Relaxed surfaces of Sc6GeS5 (C2/m)

Miller indices refer to the conventional cell with roughly a = 6.5 Å, b = 11.2 Å, c = 6.5 Å, beta = 109.3°. A slab's termination, or an adsorbate's site, needn't be the most stable one. Unless it was free, the lattice is the bulk crystal's, which may come from another functional.

A (131) slab (3 Ge, 15 S and 18 Sc atoms), relaxed in RPBE:
36
Lattice="8.4236 0 0 3.3693 10.1112 0 0 0 20.2446" pbc="T T F"
Ge 3.365 1.683 7.127
S 6.766 3.377 7.335
S 5.039 6.753 7.312
S 10.109 5.088 7.357
S 8.447 8.408 7.361
S 11.774 10.089 7.42
Sc 5.875 0.85 7.629
Sc 0.86 2.519 7.632
Sc 4.213 4.19 7.614
Sc 7.59 5.899 7.577
Sc 5.91 9.291 7.635
Sc 10.942 7.589 7.695
S 5.897 0.843 10.122
Sc 3.378 1.692 10.069
S 0.845 2.518 10.121
Sc 6.718 3.352 10.115
S 4.207 4.206 10.091
Sc 1.714 5.056 10.126
Ge 7.581 5.899 10.122
Sc 5.026 6.741 10.119
Sc 8.445 8.445 10.13
S 5.895 9.279 10.124
S 2.532 7.591 10.154
Sc 11.785 10.105 10.176
Sc 4.221 4.208 12.55
Sc 5.919 0.836 12.616
Sc 9.253 2.506 12.609
Sc 10.95 7.608 12.63
Sc 5.88 9.278 12.613
Sc 7.573 5.898 12.667
S 3.389 1.709 12.824
S 6.716 3.389 12.884
S 1.7 5.044 12.933
S 5.054 6.71 12.888
S 8.397 8.42 12.909
Ge 0.005 0.003 13.117
